Relaxed structures: amorphous Ta50Bi45Ti5 oxide

A learned potential made each cell by melting and quenching, and DFT then relaxed it at 0 K.

A cell of the glass, with its volume free (Bi15O69Ta17Ti2), relaxed in r2SCAN+rVV10:
103
Lattice="11.5557 0 0 0 11.5557 0 0 0 11.5557" pbc="T T T"
O 1.612 4.208 0.167
O 4.92 0.908 0.348
Bi 4.115 7.554 0.281
O 7.774 3.572 0.375
Ta 6.595 2.038 0.498
O 5.097 3.643 0.59
O 7.827 0.67 0.74
O 10.941 11.335 0.84
O 3.603 9.839 0.879
O 5.811 6.365 1.003
O 2.2 6.498 0.988
O 10.524 2.68 1.123
Bi 9.482 4.441 1.714
O 2.929 2.9 1.833
Ti 10.89 1.154 1.982
Ta 1.969 4.723 2.048
O 0.234 5.265 2.292
O 5.898 10.408 2.325
O 6.303 2.296 2.374
Ti 4.797 3.705 2.403
O 4.529 8.001 2.479
O 3.794 5.313 2.63
Ta 4.164 10.002 2.847
Bi 7.938 10.936 2.804
O 3.427 0.218 2.887
Bi 0.849 7.926 2.93
O 7.501 7.375 3.029
O 0.83 1.431 3.052
Ta 5.788 6.603 3.087
O 6.18 4.719 3.231
O 9.766 0.856 3.415
Ta 2.698 1.773 3.644
O 8.682 3.547 3.617
O 2.443 9.148 3.66
O 10.514 8.732 3.783
O 1.971 3.823 3.915
O 9.577 6.043 3.925
O 4.39 2.665 3.991
Ta 8.943 7.878 4.309
O 7.029 0.538 4.352
O 11.118 3.597 4.447
Bi 6.79 2.734 4.503
O 1.298 6.525 4.478
O 7.859 9.508 4.59
O 4.765 9.916 4.736
O 5.456 6.942 4.902
Bi 11.009 1.573 5.105
Ta 9.466 4.579 5.179
O 2.243 1.114 5.31
Ta 1.055 4.83 5.335
Bi 3.695 8.232 5.71
O 7.751 4.906 5.91
Bi 6.499 10.673 5.951
O 8.969 7.572 6.123
O 9.332 2.722 6.162
O 10.927 5.317 6.237
O 2.538 5.133 6.477
O 0.897 3.169 6.67
O 8.827 0.024 6.765
O 4.818 0.766 6.931
O 2.74 9.848 7.036
Bi 7.026 6.475 7.162
O 5.347 8.818 7.207
Bi 2.707 0.421 7.35
O 6.969 2.24 7.464
O 5.192 5.471 7.623
Bi 9.952 9.219 7.707
Ta 8.777 1.521 7.76
O 0.41 8.379 7.784
O 3.094 7.306 7.976
Ta 3.455 5.404 8.171
O 10.678 1.722 8.263
O 3.961 3.34 8.327
Ta 5.293 2.044 8.427
Ta 0.274 3.328 8.423
Ta 1.962 8.857 8.638
O 7.529 9.62 8.663
O 7.9 5.327 8.787
O 1.392 4.975 8.938
O 9.526 7.577 8.964
O 10.319 4.274 9.084
Ta 5.713 9.068 9.071
O 1.459 10.586 9.263
O 4.112 0.764 9.359
O 8.317 0.832 9.47
O 1.369 2.319 9.527
O 3.834 9.514 9.65
O 10.252 10.31 9.571
Ta 9.48 5.916 9.731
O 5.928 7.452 9.874
O 6.104 2.404 10.093
O 3.495 5.63 10.138
Bi 0.089 0.306 10.33
O 1.751 7.786 10.271
O 5.907 10.451 10.504
Bi 8.276 10.577 10.569
Ta 1.458 5.931 10.684
O 11.173 6.049 10.841
Bi 6.499 5.158 10.868
Ta 3.977 11.09 10.998
Bi 3.104 2.595 11.055
O 8.505 6.02 11.324
O 2.342 0.524 11.374

A cell of the glass, with its volume free (Bi15O67Ta17Ti), relaxed in r2SCAN+rVV10:
100
Lattice="11.5143 0 0 0 11.5143 0 0 0 11.5143" pbc="T T T"
O 2.569 8.966 0.112
O 4.443 5.646 0.164
Ta 3.814 7.577 0.177
O 5.394 11.454 0.239
O 4.047 3.033 0.286
O 2.603 0.278 0.388
Ta 8.843 1.972 0.415
O 0.789 2.125 0.43
O 7.748 3.532 0.618
O 7.465 9.097 0.563
O 10.163 0.576 0.703
O 8.624 6.322 0.83
Ta 3.034 4.524 0.954
O 2.38 6.535 1.134
O 11.098 7.685 1.126
Ta 1.712 10.366 1.194
Ta 9.156 8.122 1.415
Bi 4.073 1.159 1.632
O 10.131 3.625 1.551
O 4.858 8.123 1.606
O 1.2 4.445 1.946
Ta 0.479 2.737 2.133
O 9.519 9.911 2.095
Bi 6.072 9.704 2.224
O 0.521 11.453 2.333
O 8.528 1.314 2.362
O 3.418 10.577 2.49
O 3.77 4.28 2.651
Bi 0.825 6.906 2.683
O 1.492 8.967 2.711
Ta 10.204 0.025 2.78
O 7.513 8.108 2.782
O 2.088 2.1 2.951
O 9.837 7.292 3.215
O 10.794 2.007 3.527
Bi 8.77 2.998 3.722
O 5.545 0.669 3.877
O 7.716 5.415 3.952
Ta 8.317 7.225 4.34
Bi 3.514 3.106 4.433
Bi 2.785 9.613 4.354
O 2.736 7.386 4.519
O 5.043 9.227 4.508
O 10.385 10.919 4.491
O 6.36 3.214 4.561
O 1.894 4.441 5.027
O 8.251 1.493 5.211
O 4.432 5.036 5.173
O 8.059 9.038 5.228
Ta 6.319 5.013 5.26
Ta 6.383 1.226 5.38
O 6.471 7.017 5.433
Ti 2.833 6.06 5.676
O 11.371 8.334 5.844
Ta 6.313 9.139 5.885
O 10.839 4.796 6.048
O 9.179 6.751 5.982
O 6.439 10.987 6.249
Bi 0.574 3.1 6.341
Bi 10.602 10.187 6.513
O 5.181 1.924 6.714
Ta 11.013 6.632 6.68
O 1.038 11.041 6.655
O 1.4 6.315 6.829
O 7.016 4.553 6.916
O 2.755 2.82 6.965
O 3.912 6.451 7.208
O 5.985 8.511 7.654
O 3.205 9.092 7.946
Bi 7.851 6.061 8.166
Ta 4.05 2.161 8.294
O 10.523 6.844 8.432
O 0.372 3.61 8.474
Ta 4.341 7.76 8.491
Bi 1.763 10.749 8.641
O 11.419 9.583 8.817
O 4.411 0.289 8.886
Bi 2.334 5.059 8.871
O 4.221 3.986 8.961
O 5.948 6.254 9.177
O 7.038 10.494 9.324
O 0.013 0.825 9.437
O 2.371 1.919 9.364
O 5.841 2.202 9.433
O 3.087 6.949 9.804
O 8.261 4.874 9.892
Ta 5.988 0.356 10.038
Ta 0.661 2.505 10.038
Bi 7.234 8.523 10.084
O 5.038 8.473 10.336
Bi 10.174 10.824 10.333
Bi 0.049 7.711 10.409
Bi 5.88 4.284 10.502
O 10.052 2.87 10.657
O 7.751 1.02 10.796
O 1.822 4.189 10.796
O 10.907 5.6 10.873
O 9.586 8.512 10.906
O 0.331 10.098 11.402
Ta 9.397 4.801 11.483

A cell of the glass, with its volume free (Bi15O69Ta17Ti2), relaxed in r2SCAN+rVV10:
103
Lattice="11.5072 0 0 0 11.5072 0 0 0 11.5072" pbc="T T T"
O 3.173 2.844 0.147
O 6.475 2.224 0.248
O 2.376 6.098 0.163
O 3.431 9.162 0.241
Ta 7.913 6.89 0.376
Ta 1.667 10.073 0.407
O 1.629 0.523 0.535
O 8.907 3.778 0.601
Ta 7.098 9.96 0.615
Bi 4.337 7.072 0.734
O 9.618 6.804 1.08
O 8.724 10.829 1.118
Bi 4.682 1.358 1.214
O 6.733 8.21 1.341
Ta 7.141 3.631 1.414
O 6.929 5.554 1.407
O 1.221 8.403 1.391
O 5.887 10.934 1.555
O 11.391 10.643 1.744
O 0.593 2.569 1.901
O 0.16 5.799 1.878
O 5.334 3.43 2.249
Bi 1.828 4.286 2.162
Ta 0.82 0.766 2.433
O 2.344 10.526 2.357
O 9.598 8.668 2.704
O 7.813 2.934 3.005
Ta 10.387 6.911 2.985
Ta 9.618 10.582 2.981
O 10.464 0.929 3.136
O 3.578 7.802 3.071
Ta 2.086 8.775 3.147
Bi 9.982 3.246 3.53
O 9.328 5.477 3.553
O 8.004 11 3.74
O 3.377 3.724 3.818
O 0.595 7.598 3.776
O 1.734 1.016 4.001
O 5.234 1.411 4.09
Ta 5.335 3.396 4.227
O 0.839 4.075 4.2
O 6.169 5.053 4.228
O 10.509 10.219 4.698
O 1.682 9.515 4.916
Bi 7.473 6.528 4.96
O 9.981 7.528 4.951
Bi 6.645 0.374 5.336
Ta 2.255 3.712 5.448
Ta 11.439 8.659 5.46
O 9.51 2.829 5.597
O 5.435 9.998 5.58
Bi 2.948 0.225 5.763
O 6.659 2.879 5.759
O 4.271 3.679 5.978
O 5.857 7.094 6.263
O 2.018 2.128 6.378
O 8.153 5.221 6.516
O 2.036 5.159 6.561
O 0.519 7.224 6.618
O 3.375 8.03 6.59
Bi 10.066 0.176 6.876
Ta 8.224 3.344 6.917
Ta 5.129 8.716 6.864
O 4.996 1.011 7
O 11.373 9.679 7.136
O 8.659 10.142 7.245
Ti 5.072 2.752 7.404
O 8.273 1.359 7.513
Ta 2.207 6.853 7.612
O 2.045 11.209 7.622
Bi 10.512 5.989 8.073
O 6.738 8.484 8.19
O 6.67 3.252 8.322
O 9.441 3.751 8.439
O 4.459 9.745 8.395
O 3.669 6.047 8.522
O 9.734 7.917 8.707
O 1.752 8.412 8.705
Ta 0.977 10.122 8.698
O 3.978 2.868 8.82
O 11.092 0.111 8.863
Ta 8.353 9.152 8.861
O 0.993 6.011 8.979
Bi 5.869 6.184 9.122
Bi 7.026 1.147 9.437
O 8.602 10.862 9.802
Bi 2.564 1.449 10.067
Bi 2.969 4.57 10.11
O 2.423 10.556 10.078
Ti 4.408 9.885 10.175
O 8.798 1.888 10.286
O 10.404 5.415 10.272
O 7.715 5.913 10.324
O 5.068 7.893 10.342
Ta 9.818 3.581 10.391
O 6.221 10.317 10.46
O 11.356 2.681 10.615
O 0.182 9.752 10.642
O 4.358 0.433 10.683
O 4.887 5.217 10.816
O 8.153 8.545 10.826
Bi 10.24 0.266 10.901
Bi 0.321 6.85 11.328

A cell of the glass, with its volume free (Bi16O68Ta16Ti2), relaxed in r2SCAN+rVV10:
102
Lattice="11.3735 0 0 0 11.3735 0 0 0 11.3735" pbc="T T T"
Bi 7.154 8.708 0.207
O 8.795 11.004 0.276
O 7.673 2.73 0.451
Ta 7.019 0.742 0.563
O 5.605 7.343 0.784
Ta 1.524 9.7 0.861
O 5.278 1.309 1.051
O 0.138 8.299 1.096
O 11.17 10.732 1.111
O 3.175 10.777 1.071
O 1.34 1.502 1.178
O 9.958 4.403 1.191
Ta 2.373 4.811 1.191
Ti 3.109 1.225 1.414
O 5.988 4.488 1.431
Ta 7.929 4.559 1.388
O 3.451 3.167 1.531
O 1.149 6.203 1.461
O 6.419 10.197 1.537
O 8.73 8.607 1.81
O 7.783 0.872 2.301
O 7.583 6.202 2.341
Ti 5.429 6.376 2.276
O 3.593 5.693 2.504
Bi 9.477 10.554 2.494
O 2.031 8.911 2.564
O 1.17 4.018 2.801
Ta 0.667 7.517 2.942
Ta 10.522 4.037 3.006
O 8.549 3.678 3.063
O 10.537 6.097 3.219
Bi 5.171 9.887 3.191
O 2.791 1.122 3.307
O 11.008 2.164 3.291
O 5.201 7.781 3.403
O 10.767 8.722 3.664
Bi 6.796 2.303 3.775
Bi 8.791 7.464 3.781
Ta 1.487 2.284 3.959
O 5.671 5.369 4.122
O 7.179 9.632 4.129
O 1.662 7.017 4.492
O 5.802 0.531 4.64
Bi 3.286 5.56 4.802
O 8.348 1.158 4.88
O 2.596 3.493 4.934
O 10.596 3.996 5.056
O 8.429 5.482 5.087
Ta 7.27 10.959 5.49
O 1.043 1.371 5.595
O 6.77 3.448 5.73
Ta 6.618 5.397 5.697
O 9.056 10.233 5.996
Bi 2.245 9.232 6.104
O 6.649 7.332 6.231
Ta 9.669 4.686 6.534
O 10.351 6.571 6.52
Bi 9.81 1.041 6.613
O 5.868 10.114 6.61
O 3.899 8.028 6.848
O 5.11 5.09 6.984
O 2.142 5.649 7.099
Bi 2.533 1.63 7.186
O 7.55 0.59 7.322
O 0.847 8.319 7.294
O 9.131 2.939 7.425
O 7.948 5.256 7.49
Ta 5.656 8.406 7.469
O 2.439 10.824 7.597
Bi 5.737 2.965 7.72
Ta 0.533 6.393 7.695
Bi 9.548 9.029 7.886
O 10.985 4.683 7.952
O 7.458 9.321 8.422
O 4.93 0.765 8.487
O 1.167 1.998 8.699
Bi 3.696 5.661 8.734
Ta 6.48 11.103 8.728
O 9.924 11.136 8.665
O 3.856 3.574 8.78
O 5.986 6.984 8.942
O 5.009 9.501 8.943
Ta 7.505 5.919 9.216
O 9.029 7.001 9.163
O 6.688 4.065 9.371
O 0.727 6.659 9.533
Bi 3.281 10.635 9.737
O 7.458 1.23 9.838
Bi 8.844 2.892 9.836
O 10.335 9.067 10.189
O 1.02 11.169 10.474
O 10.545 1.627 10.61
Ta 1.172 2.039 10.645
O 6.32 10.726 10.626
Ta 10.438 10.959 10.554
O 3.081 1.61 10.744
O 2.266 8.87 10.763
O 8.057 5.474 11.022
Bi 10.603 6.991 11.027
O 3.58 5.2 11.125
Bi 4.884 3.333 11.203
O 1.246 3.829 11.179

A cell of the glass, with its volume free (Bi15O67Ta17Ti), relaxed in r2SCAN+rVV10:
100
Lattice="11.5166 0 0 0 11.5166 0 0 0 11.5166" pbc="T T T"
Ta 3.487 2.339 0.03
O 1.372 8.209 0.19
O 1.854 1.478 0.425
Ta 10.823 7.292 0.541
O 9.639 10.521 0.624
Ta 2.439 6.761 0.778
Bi 0.931 10.434 0.769
Bi 0.434 3.115 0.911
O 4.129 7.725 0.905
O 4.558 1.16 1.006
Bi 4.563 10.521 0.956
O 10.35 1.695 1.13
O 7.764 0.946 1.188
O 3.24 3.714 1.331
O 5.643 5.487 1.402
Ta 7.621 5.533 1.43
O 9.415 6.353 1.351
O 0.733 6.051 1.564
O 8.157 3.707 1.729
O 11.006 8.653 1.8
Ta 9.227 0.233 2.057
O 2.761 10.406 2.22
O 3.216 5.977 2.517
O 6.917 7.295 2.505
O 10.631 4.086 2.724
Ta 4.956 6.993 2.687
O 11.209 11.303 2.897
O 1.538 2.611 3.041
Ta 2.789 3.952 3.24
O 4.315 8.636 3.393
O 8.59 10.543 3.371
O 8.033 5.334 3.485
O 9.27 1.652 3.589
Ta 8.944 3.536 3.595
Bi 11.367 5.792 3.759
O 1.301 8.701 4.025
Bi 10.433 9.343 4
Ta 2.759 9.761 4.089
O 4.089 3.162 4.32
O 5.347 5.998 4.257
O 1.669 4.957 4.405
Bi 0.11 0.954 4.643
O 7.311 3.085 4.615
Ta 7.528 6.88 4.598
O 9.236 7.46 4.789
O 4.703 11.067 4.808
O 2.04 11.415 4.834
O 6.5 8.442 4.94
Bi 7.155 0.748 4.962
O 9.956 4.285 5.128
Bi 5.658 4.166 5.62
O 10.949 10.716 5.659
O 3.447 9.039 5.812
Ti 5.365 9.514 5.792
Bi 3.755 1.129 6.019
O 7.354 5.778 6.124
O 8.708 1.111 6.295
O 5.84 1.84 6.396
O 6.708 10.509 6.562
Bi 9.071 4.507 7.129
O 4.389 3.469 7.648
Bi 3.171 7.72 7.603
O 5.296 8.71 7.615
O 1.967 3.222 7.651
O 4.391 11.393 7.724
O 10.917 1.412 7.837
O 9.787 6.378 7.773
Bi 0.285 10.161 7.82
O 0.496 7.925 7.884
Ta 9.037 0.914 8.119
O 11.151 4.227 8.176
O 1.835 5.708 8.225
O 9.647 10.472 8.245
O 7.096 0.39 8.589
O 4.39 5.925 8.553
Ta 11.491 6.213 8.581
Ta 6.301 10.143 8.56
Bi 5.865 2.277 8.74
O 8.466 2.644 8.696
O 2.592 9.502 8.665
Ta 0.606 2.555 8.803
Ta 3.138 4.383 8.807
O 1.706 0.708 8.851
Ta 3.23 11.177 9.297
O 7.685 9.458 9.596
O 4.147 1.4 9.873
O 5.081 10.367 9.985
O 9.151 0.517 10.145
O 2.092 3.293 10.122
O 11.427 10.201 10.079
O 4.624 3.867 10.35
Ta 9.518 10.057 10.276
O 11.028 2.739 10.381
O 11.414 6.204 10.435
Bi 5.317 5.928 10.655
O 2.904 5.805 10.81
O 9.761 8.212 10.794
O 7.508 5.356 11.082
Bi 8.811 2.375 11.214
O 2.895 10.651 11.153

A cell of the glass, with its volume free (Bi15O69Ta17Ti2), relaxed in r2SCAN+rVV10:
103
Lattice="11.5133 0 0 0 11.5133 0 0 0 11.5133" pbc="T T T"
O 5.702 10.932 0.246
O 8.411 2.76 0.265
Ta 0.651 4.678 0.275
O 4.963 2.284 0.371
O 0.275 9.798 0.41
O 2.786 7.699 0.649
O 5.11 6.293 0.731
O 10.392 4.629 0.753
Ta 3.143 2.737 1.077
O 10.027 7.156 1.227
Ta 10.167 9.016 1.244
O 1.215 3.024 1.274
Ta 2.019 9.223 1.35
O 7.657 0.318 1.386
O 7.636 5.719 1.409
Ta 3.398 5.882 1.418
O 8.051 9.148 1.439
Ta 5.688 0.916 1.593
O 1.393 5.763 1.717
O 10.432 1.406 1.893
Ta 8.595 2.162 2.054
O 3.674 1.201 2.218
O 3.829 4.145 2.207
Ta 9.394 5.585 2.248
O 0.468 8.501 2.421
O 6.669 2.31 2.463
O 9.947 10.384 2.518
O 3.167 9.61 2.74
O 8.973 3.772 2.908
Bi 6.653 7.23 2.874
O 1.173 11.482 2.883
O 3.481 6.595 3.212
O 5.588 11.353 3.224
Ta 10.925 0.317 3.452
O 10.855 5.547 3.572
O 8.573 6.707 3.595
O 8.783 0.957 3.724
Bi 1.028 6.872 3.793
Bi 7.618 10.531 3.768
Bi 3.153 11.437 3.887
O 5.863 5.724 4.135
O 10.663 10.339 4.838
O 10.886 1.535 4.91
O 3.272 4.25 4.948
O 6.88 8.558 4.884
Ta 4.165 5.933 4.995
O 2.155 1.765 5.05
O 11.06 7.485 5.549
Ti 9.159 1.431 5.646
O 4.471 7.889 5.584
O 8.251 2.918 5.726
Bi 10.141 5.446 5.732
O 0.441 4.268 5.752
O 8.056 11.396 5.812
Bi 6.026 3.155 5.921
O 1.848 9.098 5.867
O 2.49 6.523 5.953
Ta 2.034 3.281 6.07
Ta 11.504 9.32 6.163
O 5.711 1.081 6.436
O 5.062 5.348 6.638
Ta 6.186 8.318 6.622
O 0.471 11.128 6.904
O 5.408 10.079 6.976
O 3.752 2.653 7.134
Ta 3.053 7.978 7.118
Bi 3.802 0.377 7.163
O 7.217 6.815 7.407
O 9.693 1.237 7.526
O 7.727 9.215 7.568
O 1.21 2.182 7.662
Bi 7.071 11.315 7.725
O 6.737 3.73 7.879
O 2.176 4.59 7.888
O 10.887 8.996 7.941
O 10.643 5.634 7.976
O 4.737 7.683 8.022
Ta 11.501 0.906 8.134
Ti 6.059 5.369 8.241
O 1.724 7.168 8.312
O 2.719 9.53 8.377
Ta 0.755 5.526 8.824
O 4.632 0.293 9.106
Bi 8.335 7.779 9.135
Bi 3.321 3.31 9.249
O 4.827 4.873 9.508
Bi 0.868 9.083 9.542
O 0.78 11.278 9.502
Bi 8.747 2.256 9.739
O 7.192 5.957 9.807
O 10.753 1.652 9.946
O 0.75 3.915 9.983
O 8.109 0.286 10.196
O 6.9 9.143 10.182
Bi 4.378 9.955 10.153
O 0.58 6.313 10.578
O 2.524 1.734 11.01
O 9.495 9.609 11.003
Bi 6.371 4.778 11.421
Ta 7.694 10.364 11.435
Bi 0.651 0.763 11.497
O 2.884 4.544 11.465
O 2.659 10.406 11.467
